Relaxed surfaces of Hf2Pt9Cd (P4/mmm)

Miller indices refer to the conventional cell with roughly a = 4.0 Å, c = 12.1 Å. A slab's termination, or an adsorbate's site, needn't be the most stable one. Unless it was free, the lattice is the bulk crystal's, which may come from another functional.

A (113) slab (4 Cd, 8 Hf and 36 Pt atoms), relaxed in r2SCAN:
48
Lattice="5.6693 0 0 2.8346 14.6976 0 0 0 21.9918" pbc="T T F"
Cd 5.669 9.776 7.262
Pt 1.386 2.436 7.546
Pt 4.283 2.436 7.546
Pt 5.669 4.82 7.496
Pt 4.259 12.279 7.538
Pt 7.08 12.279 7.538
Pt 5.669 14.664 7.548
Hf 2.835 4.894 7.599
Pt 1.436 7.281 7.597
Pt 4.233 7.281 7.597
Hf 2.835 14.647 7.611
Pt 2.835 9.757 7.652
Hf 5.669 13.008 9.723
Hf 5.669 3.268 9.763
Pt 1.423 5.63 9.818
Pt 4.247 5.63 9.818
Pt 5.669 8.188 9.822
Pt 1.417 0.787 9.852
Pt 4.253 0.787 9.852
Pt 2.835 3.204 9.856
Cd 2.835 8.109 9.895
Pt 4.26 10.622 9.87
Pt 7.079 10.622 9.87
Pt 2.835 13.04 9.857
Pt 5.669 1.594 12.135
Pt 1.425 4.013 12.122
Pt 4.244 4.013 12.122
Cd 5.669 6.525 12.097
Pt 5.669 11.43 12.135
Pt 4.251 13.847 12.14
Pt 7.087 13.847 12.14
Pt 2.835 6.447 12.17
Pt 4.257 9.004 12.174
Pt 7.081 9.004 12.174
Hf 2.835 11.366 12.229
Hf 2.835 1.626 12.269
Pt 5.669 4.878 14.34
Pt 4.271 7.353 14.394
Pt 7.068 7.353 14.394
Hf 5.669 9.74 14.393
Pt 4.221 12.198 14.446
Pt 7.117 12.198 14.446
Hf 2.835 14.685 14.381
Pt 5.669 14.668 14.444
Pt 1.424 2.355 14.454
Pt 4.245 2.355 14.454
Pt 2.835 9.815 14.496
Cd 2.835 4.858 14.729

A (113) slab with C added as an adsorbate (1 C, 8 Cd, 16 Hf and 72 Pt atoms), relaxed in r2SCAN with the first 48 atoms held:
97
Lattice="11.3386 0 0 2.8346 14.6976 0 0 0 21.9918" pbc="T T F"
Cd 5.669 9.776 6.012
Cd 11.339 9.776 6.012
Pt 5.669 4.82 6.246
Pt 11.339 4.82 6.246
Pt 1.386 2.436 6.296
Pt 4.283 2.436 6.296
Pt 7.056 2.436 6.296
Pt 9.952 2.436 6.296
Hf 2.835 4.894 6.349
Hf 8.504 4.894 6.349
Pt 1.436 7.281 6.347
Pt 4.233 7.281 6.347
Pt 7.106 7.281 6.347
Pt 9.902 7.281 6.347
Pt 4.259 12.279 6.288
Pt 7.08 12.279 6.288
Pt 9.928 12.279 6.288
Pt 12.749 12.279 6.288
Pt 5.669 14.664 6.298
Pt 11.339 14.664 6.298
Pt 2.835 9.757 6.402
Pt 8.504 9.757 6.402
Hf 2.835 14.647 6.361
Hf 8.504 14.647 6.361
Hf 5.669 3.268 8.513
Hf 11.339 3.268 8.513
Hf 5.669 13.008 8.473
Hf 11.339 13.008 8.473
Pt 1.417 0.787 8.602
Pt 4.253 0.787 8.602
Pt 7.086 0.787 8.602
Pt 9.922 0.787 8.602
Pt 2.835 3.204 8.606
Pt 8.504 3.204 8.606
Pt 1.423 5.63 8.568
Pt 4.247 5.63 8.568
Pt 7.092 5.63 8.568
Pt 9.916 5.63 8.568
Cd 2.835 8.109 8.645
Cd 8.504 8.109 8.645
Pt 5.669 8.188 8.572
Pt 11.339 8.188 8.572
Pt 4.26 10.622 8.62
Pt 7.079 10.622 8.62
Pt 9.929 10.622 8.62
Pt 12.748 10.622 8.62
Pt 2.835 13.04 8.607
Pt 8.504 13.04 8.607
Cd 11.336 6.525 10.846
Pt 5.667 1.589 10.894
Pt 11.336 1.587 10.884
Pt 1.428 4.011 10.868
Pt 4.247 4.011 10.879
Pt 7.088 4.011 10.881
Pt 9.906 4.011 10.868
Pt 2.851 6.456 10.937
Cd 5.667 6.502 10.884
Pt 8.482 6.457 10.937
Pt 4.266 8.974 10.943
Pt 7.07 8.975 10.942
Pt 9.922 9.004 10.93
Pt 12.751 9.003 10.93
Pt 5.667 11.416 10.88
Pt 11.337 11.427 10.882
Pt 4.25 13.842 10.883
Pt 7.084 13.842 10.885
Pt 9.918 13.841 10.885
Pt 12.756 13.841 10.884
Hf 2.833 1.62 11.015
Hf 8.502 1.62 11.014
Hf 2.834 11.354 10.978
Hf 8.502 11.355 10.979
Pt 11.336 4.874 13.081
Hf 11.338 9.748 13.143
Hf 5.666 9.838 13.121
Hf 8.507 14.661 13.131
Hf 14.168 14.676 13.129
Pt 1.42 2.337 13.199
Pt 4.232 2.307 13.221
Pt 7.102 2.306 13.22
Pt 9.914 2.337 13.198
Pt 5.665 4.733 13.206
Pt 9.961 7.357 13.162
Pt 12.711 7.355 13.161
Pt 4.219 12.201 13.196
Pt 7.112 12.201 13.198
Pt 9.891 12.195 13.194
Pt 12.783 12.194 13.191
Pt 5.66 14.653 13.189
Pt 11.345 14.652 13.186
Pt 4.178 7.376 13.265
Pt 7.154 7.38 13.266
Pt 2.828 9.825 13.26
Pt 8.505 9.827 13.263
Cd 2.775 4.814 13.465
Cd 8.557 4.815 13.46
C 5.668 6.449 14.019

A (113) slab with O added as an adsorbate (8 Cd, 16 Hf, 1 O and 72 Pt atoms), relaxed in r2SCAN with the first 48 atoms held:
97
Lattice="11.3386 0 0 2.8346 14.6976 0 0 0 21.9918" pbc="T T F"
Cd 5.669 9.776 6.012
Cd 11.339 9.776 6.012
Pt 5.669 4.82 6.246
Pt 11.339 4.82 6.246
Pt 1.386 2.436 6.296
Pt 4.283 2.436 6.296
Pt 7.056 2.436 6.296
Pt 9.952 2.436 6.296
Hf 2.835 4.894 6.349
Hf 8.504 4.894 6.349
Pt 1.436 7.281 6.347
Pt 4.233 7.281 6.347
Pt 7.106 7.281 6.347
Pt 9.902 7.281 6.347
Pt 4.259 12.279 6.288
Pt 7.08 12.279 6.288
Pt 9.928 12.279 6.288
Pt 12.749 12.279 6.288
Pt 5.669 14.664 6.298
Pt 11.339 14.664 6.298
Pt 2.835 9.757 6.402
Pt 8.504 9.757 6.402
Hf 2.835 14.647 6.361
Hf 8.504 14.647 6.361
Hf 5.669 3.268 8.513
Hf 11.339 3.268 8.513
Hf 5.669 13.008 8.473
Hf 11.339 13.008 8.473
Pt 1.417 0.787 8.602
Pt 4.253 0.787 8.602
Pt 7.086 0.787 8.602
Pt 9.922 0.787 8.602
Pt 2.835 3.204 8.606
Pt 8.504 3.204 8.606
Pt 1.423 5.63 8.568
Pt 4.247 5.63 8.568
Pt 7.092 5.63 8.568
Pt 9.916 5.63 8.568
Cd 2.835 8.109 8.645
Cd 8.504 8.109 8.645
Pt 5.669 8.188 8.572
Pt 11.339 8.188 8.572
Pt 4.26 10.622 8.62
Pt 7.079 10.622 8.62
Pt 9.929 10.622 8.62
Pt 12.748 10.622 8.62
Pt 2.835 13.04 8.607
Pt 8.504 13.04 8.607
Cd 5.671 6.511 10.847
Cd 11.333 6.511 10.847
Pt 5.667 1.59 10.88
Pt 11.337 1.609 10.863
Pt 1.431 4.012 10.877
Pt 4.241 4.011 10.871
Pt 7.093 4.008 10.87
Pt 9.906 4.01 10.875
Pt 2.832 6.445 10.919
Pt 8.503 6.44 10.915
Pt 4.263 8.985 10.918
Pt 7.082 8.996 10.921
Pt 9.923 8.996 10.922
Pt 12.742 8.984 10.918
Pt 5.641 11.42 10.914
Pt 11.364 11.42 10.914
Pt 7.082 13.838 10.879
Pt 9.923 13.838 10.88
Pt 4.235 13.851 10.893
Pt 12.77 13.851 10.893
Hf 2.828 1.62 11.013
Hf 8.507 1.618 11.012
Hf 2.833 11.345 10.958
Hf 8.503 11.356 10.969
Pt 5.668 4.854 13.097
Pt 11.335 4.856 13.098
Pt 4.283 7.324 13.144
Pt 7.073 7.332 13.139
Pt 9.93 7.332 13.141
Pt 12.719 7.325 13.142
Hf 5.675 9.715 13.15
Hf 11.328 9.716 13.15
Hf 8.503 14.671 13.127
Pt 1.421 2.356 13.204
Pt 4.249 2.356 13.197
Pt 7.085 2.355 13.197
Pt 9.912 2.354 13.202
Pt 2.832 9.744 13.207
Pt 8.502 9.791 13.242
Pt 4.314 12.126 13.197
Pt 12.688 12.127 13.197
Pt 7.139 12.193 13.186
Pt 9.864 12.194 13.187
Hf 2.834 14.674 13.246
Pt 5.692 14.671 13.169
Pt 11.313 14.671 13.17
Cd 2.832 4.858 13.481
Cd 8.5 4.854 13.483
O 2.83 13.103 14.44

A (113) slab with O added as an adsorbate (8 Cd, 16 Hf, 1 O and 72 Pt atoms), relaxed in r2SCAN with the first 48 atoms held:
97
Lattice="11.3386 0 0 2.8346 14.6976 0 0 0 21.9918" pbc="T T F"
Cd 5.669 9.776 6.012
Cd 11.339 9.776 6.012
Pt 5.669 4.82 6.246
Pt 11.339 4.82 6.246
Pt 1.386 2.436 6.296
Pt 4.283 2.436 6.296
Pt 7.056 2.436 6.296
Pt 9.952 2.436 6.296
Hf 2.835 4.894 6.349
Hf 8.504 4.894 6.349
Pt 1.436 7.281 6.347
Pt 4.233 7.281 6.347
Pt 7.106 7.281 6.347
Pt 9.902 7.281 6.347
Pt 4.259 12.279 6.288
Pt 7.08 12.279 6.288
Pt 9.928 12.279 6.288
Pt 12.749 12.279 6.288
Pt 5.669 14.664 6.298
Pt 11.339 14.664 6.298
Pt 2.835 9.757 6.402
Pt 8.504 9.757 6.402
Hf 2.835 14.647 6.361
Hf 8.504 14.647 6.361
Hf 5.669 3.268 8.513
Hf 11.339 3.268 8.513
Hf 5.669 13.008 8.473
Hf 11.339 13.008 8.473
Pt 1.417 0.787 8.602
Pt 4.253 0.787 8.602
Pt 7.086 0.787 8.602
Pt 9.922 0.787 8.602
Pt 2.835 3.204 8.606
Pt 8.504 3.204 8.606
Pt 1.423 5.63 8.568
Pt 4.247 5.63 8.568
Pt 7.092 5.63 8.568
Pt 9.916 5.63 8.568
Cd 2.835 8.109 8.645
Cd 8.504 8.109 8.645
Pt 5.669 8.188 8.572
Pt 11.339 8.188 8.572
Pt 4.26 10.622 8.62
Pt 7.079 10.622 8.62
Pt 9.929 10.622 8.62
Pt 12.748 10.622 8.62
Pt 2.835 13.04 8.607
Pt 8.504 13.04 8.607
Cd 11.336 6.529 10.849
Pt 5.666 1.602 10.884
Pt 11.338 1.603 10.883
Pt 1.424 4.02 10.869
Pt 4.243 4.021 10.868
Pt 7.091 4.021 10.872
Pt 9.913 4.021 10.872
Pt 2.833 6.448 10.92
Pt 8.502 6.449 10.92
Cd 5.668 6.535 10.852
Pt 4.256 9.009 10.924
Pt 7.08 9.009 10.923
Pt 9.925 9.001 10.917
Pt 12.751 9 10.916
Pt 5.668 11.429 10.869
Pt 11.338 11.431 10.878
Pt 4.218 13.828 10.912
Pt 7.117 13.829 10.911
Pt 9.932 13.862 10.886
Pt 12.743 13.861 10.885
Hf 2.834 1.641 11.002
Hf 8.502 1.638 11.015
Hf 2.838 11.369 10.971
Hf 8.499 11.37 10.97
Hf 5.674 0.015 13.14
Hf 11.333 0.015 13.14
Pt 5.67 4.885 13.099
Pt 11.333 4.896 13.097
Pt 4.259 7.334 13.15
Pt 7.078 7.338 13.149
Pt 12.727 7.357 13.149
Hf 11.336 9.743 13.137
Pt 2.833 0.054 13.173
Pt 1.413 2.398 13.192
Pt 4.251 2.398 13.192
Pt 7.097 2.381 13.2
Pt 9.908 2.382 13.198
Pt 9.94 7.359 13.15
Hf 5.667 9.677 13.224
Pt 2.787 9.815 13.214
Pt 8.547 9.82 13.215
Pt 9.906 12.217 13.174
Pt 12.771 12.215 13.173
Pt 4.249 12.312 13.218
Pt 7.088 12.315 13.215
Pt 11.339 14.689 13.201
Cd 2.826 4.873 13.49
Cd 8.507 4.869 13.491
O 5.672 11.228 14.45
